Relaxed structures from a DFT study of these cases:
- Mo(CO)6 adsorbed on a full inhibitor layer of pyridine (bound by pyridine → C5H4N* + ½ H2; 4.7 per nm²) on bare W(110)
- the reaction [C5H4N]* + Mo(CO)6 → [C5H4N]Mo(CO)5* + CO at a full inhibitor layer of pyridine (bound by pyridine → C5H4N* + ½ H2; 4.7 per nm²) on bare W(110)
- Mo(CO)6 adsorbed on a full inhibitor layer of pyridine (bound by pyridine → C5H4N* + ½ H2; 4.7 per nm²), less one molecule per cell, on bare W(110)
- the reaction Mo(CO)6 → Mo(CO)5* + CO* at a full inhibitor layer of pyridine (bound by pyridine → C5H4N* + ½ H2; 4.7 per nm²), less one molecule per cell, on bare W(110)
- the reaction [C5H4N]* + Mo(CO)6 → [C5H4N]Mo(CO)5* + CO at a full inhibitor layer of pyridine (bound by pyridine → C5H4N* + ½ H2; 4.7 per nm²), less one molecule per cell, on bare W(110)

They can include metastable forms and reference structures, such as a clean host or a free molecule. Learned potentials proposed many of the starting structures, and made any amorphous part.

A slab (C36H24MoN6O6W84), relaxed in r2SCAN+rVV10 with the first 42 atoms held:
157
Lattice="12.9382 0 0 -5.9863 11.47 0 0 0 30" pbc="T T F"
W 3.862 0.273 6
W 11.586 0.819 6
W 6.373 1.365 6
W 1.159 1.912 6
W 8.883 2.458 6
W 3.669 3.004 6
W -1.545 3.55 6
W 6.179 4.096 6
W 0.965 4.643 6
W 8.69 5.189 6
W 3.476 5.735 6
W -1.738 6.281 6
W 5.986 6.827 6
W 0.772 7.374 6
W 8.497 7.92 6
W 3.283 8.466 6
W -1.931 9.012 6
W 5.793 9.558 6
W 0.579 10.104 6
W -4.635 10.651 6
W 3.09 11.197 6
W 0 0 8.235
W 7.724 0.546 8.235
W 2.51 1.092 8.235
W 10.235 1.639 8.235
W 5.021 2.185 8.235
W -0.193 2.731 8.235
W 7.531 3.277 8.235
W 2.317 3.823 8.235
W 10.042 4.37 8.235
W 4.828 4.916 8.235
W -0.386 5.462 8.235
W 7.338 6.008 8.235
W 2.124 6.554 8.235
W -3.09 7.101 8.235
W 4.635 7.647 8.235
W -0.579 8.193 8.235
W 7.145 8.739 8.235
W 1.931 9.285 8.235
W -3.283 9.832 8.235
W 4.441 10.378 8.235
W -0.772 10.924 8.235
W 3.664 3.031 10.441
W 6.189 4.057 10.45
W 0.976 4.631 10.448
W 3.121 11.178 10.444
W 3.864 0.286 10.489
W 11.589 0.807 10.488
W 6.392 1.36 10.498
W 1.157 1.902 10.48
W 8.874 2.445 10.477
W -1.546 3.547 10.485
W 8.681 5.181 10.487
W 3.472 5.742 10.461
W -1.747 6.281 10.465
W 5.993 6.828 10.481
W 0.763 7.388 10.463
W 8.504 7.939 10.467
W 3.298 8.466 10.482
W -1.908 9.011 10.466
W 5.814 9.543 10.455
W 0.586 10.109 10.482
W -4.623 10.631 10.458
W 2.502 1.121 12.63
W 4.857 4.944 12.645
W -0.39 5.466 12.629
W 7.294 6.002 12.609
W 2.12 6.599 12.648
W -3.1 7.123 12.645
W 12.919 0 12.656
W 7.857 0.524 12.693
W 10.257 1.659 12.667
W 4.894 2.253 12.666
W -0.186 2.808 12.682
W 2.267 3.854 12.65
W 9.973 4.393 12.669
W 4.632 7.665 12.661
W -0.583 8.2 12.661
W 7.109 8.704 12.723
W 1.889 9.267 12.69
W -3.246 9.867 12.709
W 4.455 10.374 12.681
W -0.827 10.912 12.678
W 7.514 3.287 12.757
N 5.507 0.902 14.239
C 6.784 1.55 14.194
N 2.566 5.248 14.338
N -2.664 5.793 14.343
C 3.846 5.915 14.259
C -1.366 6.429 14.27
C -0.281 1.184 14.433
N 11.484 1.967 14.444
C 2.382 10.273 14.562
C -3.943 9.496 14.702
N 3.731 10.563 14.7
C 4.408 1.638 14.785
N 7.67 9.14 14.776
C 7.099 2.678 15.032
H 3.578 1.013 15.114
C 4.255 6.661 15.416
C -0.928 7.14 15.44
H 5.248 7.094 15.391
H 0.06 7.591 15.418
H 8.093 2.737 15.459
C 4.716 2.844 15.535
H 10.267 3.312 15.47
H 0.945 4.686 15.518
C 1.856 5.275 15.524
H 8.607 5.309 15.492
C 9.553 5.84 15.524
H 1.408 0.58 15.623
C 0.506 1.183 15.624
C 11.16 2.705 15.562
H 0.53 10.08 15.62
C 5.996 3.299 15.716
C 1.592 10.268 15.726
H 5.975 8.834 15.904
C 7.027 9.083 15.95
C -3.262 9.746 15.908
H -2.211 10.001 15.861
C 4.265 10.849 15.899
H 5.318 11.098 15.912
H 3.877 3.367 15.982
H 6.163 4.185 16.321
C 2.276 5.983 16.609
C -2.918 6.47 16.635
C 3.494 6.712 16.551
C -1.669 7.146 16.59
C -1.057 2.64 16.717
C 0.114 1.848 16.756
C 2.154 10.493 16.971
C 7.658 9.357 17.148
C -3.924 9.691 17.123
C 3.512 10.81 17.057
O 5.05 0.186 17.421
H 3.843 7.256 17.421
H 1.679 5.961 17.511
H 9.421 6.463 17.536
H -1.292 7.645 17.476
H -1.389 3.209 17.576
H 0.705 1.786 17.663
O 8.701 3.278 17.9
H 1.548 10.435 17.867
H -3.393 9.906 18.045
H 3.986 11.027 18.007
H 7.097 9.314 18.073
C 5.533 0.898 18.17
C 7.83 2.833 18.489
O 4.394 4.484 18.771
C 5.082 3.625 19.076
Mo 6.314 2.084 19.667
C 7.564 0.561 20.224
O 2.283 11.186 20.532
C 4.843 1.368 20.899
C 7.004 3.22 21.225
O 4.024 0.967 21.588
O 7.379 3.845 22.105

A slab (C36H24MoN6O6W84), relaxed in r2SCAN+rVV10 with the first 42 atoms held:
157
Lattice="12.9382 0 0 -5.9863 11.47 0 0 0 30" pbc="T T F"
W 3.862 0.273 6
W 11.586 0.819 6
W 6.373 1.365 6
W 1.159 1.912 6
W 8.883 2.458 6
W 3.669 3.004 6
W -1.545 3.55 6
W 6.179 4.096 6
W 0.965 4.643 6
W 8.69 5.189 6
W 3.476 5.735 6
W -1.738 6.281 6
W 5.986 6.827 6
W 0.772 7.374 6
W 8.497 7.92 6
W 3.283 8.466 6
W -1.931 9.012 6
W 5.793 9.558 6
W 0.579 10.104 6
W -4.635 10.651 6
W 3.09 11.197 6
W 0 0 8.235
W 7.724 0.546 8.235
W 2.51 1.092 8.235
W 10.235 1.639 8.235
W 5.021 2.185 8.235
W -0.193 2.731 8.235
W 7.531 3.277 8.235
W 2.317 3.823 8.235
W 10.042 4.37 8.235
W 4.828 4.916 8.235
W -0.386 5.462 8.235
W 7.338 6.008 8.235
W 2.124 6.554 8.235
W -3.09 7.101 8.235
W 4.635 7.647 8.235
W -0.579 8.193 8.235
W 7.145 8.739 8.235
W 1.931 9.285 8.235
W -3.283 9.832 8.235
W 4.441 10.378 8.235
W -0.772 10.924 8.235
W 3.664 3.03 10.448
W 0.974 4.632 10.444
W 3.124 11.173 10.433
W 3.869 0.289 10.495
W 11.585 0.805 10.485
W 6.396 1.361 10.498
W 1.157 1.901 10.472
W 8.88 2.446 10.465
W -1.547 3.549 10.482
W 6.183 4.058 10.47
W 8.68 5.181 10.488
W 3.474 5.737 10.47
W -1.747 6.285 10.464
W 5.993 6.822 10.489
W 0.762 7.394 10.46
W 8.503 7.939 10.472
W 3.298 8.463 10.479
W -1.907 9.016 10.473
W 5.811 9.541 10.458
W 0.578 10.109 10.478
W -4.623 10.628 10.458
W 7.849 0.512 12.636
W 2.478 1.129 12.621
W 2.241 3.855 12.638
W -0.391 5.47 12.621
W 7.304 6.015 12.62
W 2.117 6.598 12.635
W -3.098 7.124 12.646
W 6.924 11.458 12.645
W 10.26 1.648 12.66
W 4.866 2.254 12.714
W -0.193 2.804 12.676
W 9.974 4.393 12.67
W 4.875 4.926 12.703
W 4.639 7.649 12.654
W -0.576 8.211 12.663
W 7.107 8.698 12.736
W 1.901 9.267 12.7
W -3.241 9.88 12.712
W 4.45 10.372 12.695
W -0.828 10.929 12.705
W 7.543 3.307 12.771
C 6.879 1.471 14.21
C 3.793 5.994 14.238
N 5.569 0.93 14.31
N 2.546 5.255 14.324
N -2.654 5.796 14.34
C -1.357 6.434 14.26
C -0.26 1.169 14.417
N 11.508 1.96 14.436
C 2.465 10.096 14.627
C -3.932 9.499 14.701
C 4.572 1.809 14.807
N 7.685 9.135 14.784
N 3.789 10.465 14.75
C 4.94 3.228 14.882
C 7.293 2.625 14.985
C 6.318 3.6 15.201
H 3.712 1.378 15.309
H 4.168 3.852 15.31
H 8.282 2.672 15.415
C 4.19 6.728 15.409
C -0.914 7.148 15.425
H 5.17 7.193 15.384
H 0.078 7.59 15.398
C 11.213 2.72 15.549
H 10.334 3.345 15.46
H 0.939 4.658 15.507
C 1.828 5.279 15.509
H 8.621 5.328 15.5
C 9.568 5.856 15.523
H 1.45 0.575 15.584
C 0.55 1.182 15.595
H 0.637 9.819 15.713
H 6.5 4.503 15.778
H -2.195 10.021 15.844
C 1.69 10.063 15.8
H 6.001 8.819 15.93
C -3.243 9.756 15.903
C 4.321 10.803 15.933
H 5.358 11.115 15.924
C 7.052 9.072 15.964
C 3.426 6.761 16.54
C 2.22 6.01 16.588
C -2.901 6.492 16.629
C -1.649 7.163 16.579
C 0.18 1.861 16.726
C -0.988 2.661 16.694
C 2.252 10.345 17.033
C -3.895 9.699 17.122
C 3.588 10.743 17.104
C 7.69 9.354 17.158
O 5.199 0.097 17.345
H 3.76 7.31 17.412
H -1.299 3.247 17.549
H 1.617 5.977 17.487
H 9.438 6.496 17.53
H -1.268 7.666 17.461
H 0.785 1.809 17.624
O 8.826 3.318 17.831
H 1.656 10.268 17.936
H -3.36 9.922 18.04
H 4.058 11.004 18.044
C 5.672 0.843 18.067
H 7.135 9.309 18.086
C 7.938 2.861 18.384
O 4.449 4.409 18.428
C 5.144 3.591 18.814
Mo 6.39 2.114 19.519
C 7.647 0.632 20.172
O 2.373 11.279 20.522
C 4.892 1.419 20.731
C 6.99 3.331 21.057
O 4.061 1.035 21.415
O 7.302 3.994 21.932

A slab (C36H24MoN6O6W84), relaxed in r2SCAN+rVV10 with the first 42 atoms held:
157
Lattice="12.9382 0 0 -5.9863 11.47 0 0 0 30" pbc="T T F"
W 3.862 0.273 6
W 11.586 0.819 6
W 6.373 1.365 6
W 1.159 1.912 6
W 8.883 2.458 6
W 3.669 3.004 6
W -1.545 3.55 6
W 6.179 4.096 6
W 0.965 4.643 6
W 8.69 5.189 6
W 3.476 5.735 6
W -1.738 6.281 6
W 5.986 6.827 6
W 0.772 7.374 6
W 8.497 7.92 6
W 3.283 8.466 6
W -1.931 9.012 6
W 5.793 9.558 6
W 0.579 10.104 6
W -4.635 10.651 6
W 3.09 11.197 6
W 0 0 8.235
W 7.724 0.546 8.235
W 2.51 1.092 8.235
W 10.235 1.639 8.235
W 5.021 2.185 8.235
W -0.193 2.731 8.235
W 7.531 3.277 8.235
W 2.317 3.823 8.235
W 10.042 4.37 8.235
W 4.828 4.916 8.235
W -0.386 5.462 8.235
W 7.338 6.008 8.235
W 2.124 6.554 8.235
W -3.09 7.101 8.235
W 4.635 7.647 8.235
W -0.579 8.193 8.235
W 7.145 8.739 8.235
W 1.931 9.285 8.235
W -3.283 9.832 8.235
W 4.441 10.378 8.235
W -0.772 10.924 8.235
W 0.753 7.39 10.437
W 3.275 8.475 10.445
W -1.929 9.024 10.45
W 5.807 9.543 10.446
W 3.852 0.272 10.479
W 11.581 0.811 10.487
W 6.363 1.362 10.482
W 1.154 1.911 10.48
W 8.862 2.446 10.462
W 3.669 3.027 10.466
W -1.542 3.556 10.486
W 6.197 4.099 10.494
W 0.969 4.644 10.474
W 8.707 5.183 10.458
W 3.477 5.731 10.483
W -1.718 6.305 10.477
W 5.981 6.827 10.466
W 8.5 7.905 10.504
W 0.57 10.109 10.493
W -4.639 10.619 10.457
W 3.103 11.188 10.453
W 2.5 1.102 12.585
W 5.026 2.176 12.644
W 10.017 4.363 12.569
W 2.159 6.593 12.625
W -3.009 7.169 12.643
W 4.638 7.667 12.639
W 7.823 0.524 12.694
W 10.25 1.657 12.668
W -0.155 2.794 12.69
W 7.513 3.219 12.66
W 2.344 3.767 12.676
W 4.811 4.907 12.728
W -0.407 5.444 12.697
W 7.069 8.73 12.727
W 1.925 9.273 12.67
W -3.284 9.869 12.725
W 4.463 10.389 12.651
W -0.832 10.889 12.691
W 6.928 11.465 12.66
W 7.369 5.94 12.766
W -0.522 8.246 12.765
C 5.807 6.518 14.118
C 8.685 6.179 14.211
N 5.551 0.833 14.329
C 6.742 1.647 14.258
C -0.315 1.207 14.427
N 11.419 1.932 14.456
N 3.35 4.648 14.451
C 2.751 5.904 14.526
C 2.405 10.36 14.514
N -0.404 6.028 14.744
N 7.558 9.191 14.727
C -4.037 9.472 14.717
N 3.761 10.615 14.664
C -0.564 7.387 14.778
O -3.374 6.526 14.973
H 4.007 2.93 15.407
H 8.034 2.933 15.423
O 5.659 6.563 15.363
H 3.983 0.132 15.498
C 4.884 0.73 15.543
C 7.144 2.315 15.462
H 10.092 3.117 15.543
H 0.552 10.222 15.535
H 1.407 0.667 15.603
C 0.442 1.163 15.633
C 10.986 2.512 15.622
C 3.567 3.901 15.575
H -0.111 4.232 15.692
H 5.773 8.948 15.724
C 1.608 10.39 15.664
C -0.341 5.276 15.848
C 2.538 6.444 15.813
H 2.136 7.447 15.892
C 6.832 9.125 15.856
C 4.275 10.904 15.869
H 5.331 11.126 15.901
C -3.421 9.582 15.977
H -2.358 9.739 16.01
C -0.665 7.958 16.053
H -0.729 9.03 16.145
C 6.485 2.148 16.645
C 5.331 1.319 16.682
C -0.066 1.642 16.817
C 11.637 2.324 16.808
C 3.241 4.364 16.815
C 2.747 5.677 16.934
C 2.143 10.626 16.92
C 3.503 10.905 17.016
C 8.056 5.364 17.082
C -0.535 5.811 17.106
C 7.408 9.339 17.097
O 8.904 4.583 17.152
C -0.698 7.186 17.205
C -4.143 9.543 17.15
Mo 6.476 6.597 17.408
H 6.837 2.632 17.545
H 4.777 1.181 17.603
H 0.489 1.525 17.741
H 11.213 2.751 17.708
H 3.415 3.746 17.684
H 1.514 10.621 17.801
H 2.519 6.078 17.915
H -0.518 5.17 17.977
H 6.789 9.435 17.977
H 3.97 11.124 17.968
H -3.653 9.681 18.108
C 4.908 7.615 18.213
H -0.826 7.656 18.174
C 5.819 5.1 18.402
O 4.08 8.113 18.842
C 7.447 7.047 19.023
O 5.459 4.213 19.067
O 8.061 7.338 19.964

A slab (C35H24MoN6O5W84), relaxed in r2SCAN+rVV10 with the first 42 atoms held:
155
Lattice="12.9382 0 0 -5.9863 11.47 0 0 0 30" pbc="T T F"
W 3.862 0.273 6
W 11.586 0.819 6
W 6.373 1.365 6
W 1.159 1.912 6
W 8.883 2.458 6
W 3.669 3.004 6
W -1.545 3.55 6
W 6.179 4.096 6
W 0.965 4.643 6
W 8.69 5.189 6
W 3.476 5.735 6
W -1.738 6.281 6
W 5.986 6.827 6
W 0.772 7.374 6
W 8.497 7.92 6
W 3.283 8.466 6
W -1.931 9.012 6
W 5.793 9.558 6
W 0.579 10.104 6
W -4.635 10.651 6
W 3.09 11.197 6
W 0 0 8.235
W 7.724 0.546 8.235
W 2.51 1.092 8.235
W 10.235 1.639 8.235
W 5.021 2.185 8.235
W -0.193 2.731 8.235
W 7.531 3.277 8.235
W 2.317 3.823 8.235
W 10.042 4.37 8.235
W 4.828 4.916 8.235
W -0.386 5.462 8.235
W 7.338 6.008 8.235
W 2.124 6.554 8.235
W -3.09 7.101 8.235
W 4.635 7.647 8.235
W -0.579 8.193 8.235
W 7.145 8.739 8.235
W 1.931 9.285 8.235
W -3.283 9.832 8.235
W 4.441 10.378 8.235
W -0.772 10.924 8.235
W 0.982 4.64 10.432
W 8.72 5.177 10.437
W 3.273 8.472 10.448
W 3.856 0.296 10.468
W 11.582 0.805 10.491
W 6.361 1.365 10.487
W 1.163 1.913 10.471
W 8.871 2.439 10.459
W 3.684 3.047 10.461
W -1.531 3.544 10.48
W 6.191 4.101 10.475
W 3.483 5.749 10.504
W -1.734 6.269 10.455
W 6.002 6.822 10.486
W 0.756 7.378 10.469
W 8.503 7.925 10.501
W -1.934 9.006 10.481
W 5.8 9.525 10.495
W 0.572 10.129 10.464
W -4.651 10.62 10.473
W 3.103 11.187 10.466
W 2.495 1.12 12.568
W 7.548 3.238 12.619
W 9.942 4.353 12.613
W 7.378 6.004 12.593
W -0.56 8.261 12.596
W -3.262 9.924 12.636
W 12.903 0.009 12.683
W 7.818 0.533 12.695
W 10.268 1.666 12.685
W 5.024 2.236 12.662
W -0.175 2.788 12.668
W 2.289 3.813 12.675
W -0.415 5.478 12.671
W 2.024 6.54 12.675
W -3.065 7.069 12.723
W 4.539 7.697 12.742
W 1.867 9.326 12.655
W 4.467 10.423 12.706
W -0.832 10.954 12.675
W 4.874 4.887 12.844
W 7.209 8.693 12.897
C 6.172 7.247 14.052
N 5.512 0.859 14.326
C 6.734 1.629 14.259
O 6.299 5.855 14.308
C 3.293 7.337 14.326
C -0.255 1.286 14.43
N -2.759 5.496 14.449
C -3.021 8.438 14.375
N 11.455 1.986 14.455
C -1.371 5.623 14.548
N -4.241 9.11 14.505
C 2.264 10.318 14.531
N 2.71 4.053 14.741
N 3.595 10.709 14.694
C 4.043 4.335 14.783
O 2.271 6.829 14.838
H -1.07 8.184 15.275
H 8.072 2.845 15.444
H 8.303 5.491 15.366
C -2.047 8.641 15.4
H 3.886 0.23 15.462
C 4.783 0.836 15.505
C 7.135 2.299 15.46
H 10.129 3.174 15.535
H 1.52 0.903 15.579
C 0.519 1.314 15.622
C 11.046 2.607 15.612
C 9.368 5.571 15.555
Mo 5.051 8.419 15.559
C -4.473 9.864 15.628
H 0.403 10.034 15.551
H -5.413 10.385 15.616
H 0.886 3.889 15.656
C 1.428 10.361 15.664
C 1.94 4.044 15.829
H 11.024 0.083 15.908
C -0.835 5.832 15.852
C 4.016 11.214 15.877
C 4.61 4.528 16.047
H 0.231 5.993 15.95
H 5.663 4.733 16.122
C 5.197 1.473 16.629
C 6.404 2.221 16.612
C 6.056 7.181 16.624
C -2.343 9.302 16.562
C -3.609 9.914 16.683
C 0.014 1.787 16.807
C -1.223 2.462 16.792
C 9.883 5.741 16.806
C -1.653 5.877 16.95
C 3.655 8.054 16.885
C 5.875 9.546 16.942
C 1.881 10.837 16.88
C 3.186 11.313 16.975
C 2.467 4.261 17.09
C 3.831 4.494 17.195
O 6.697 6.508 17.323
H -1.611 9.379 17.358
H 4.592 1.409 17.524
H 6.748 2.721 17.509
H 9.211 5.817 17.649
H -3.903 10.454 17.574
H 0.586 1.704 17.723
H 11.303 2.91 17.687
O 2.876 7.728 17.673
H 1.222 10.86 17.74
H 9.571 0.246 17.897
H -1.227 6.04 17.934
O 6.292 10.128 17.858
H 1.813 4.27 17.953
H 4.287 4.684 18.161
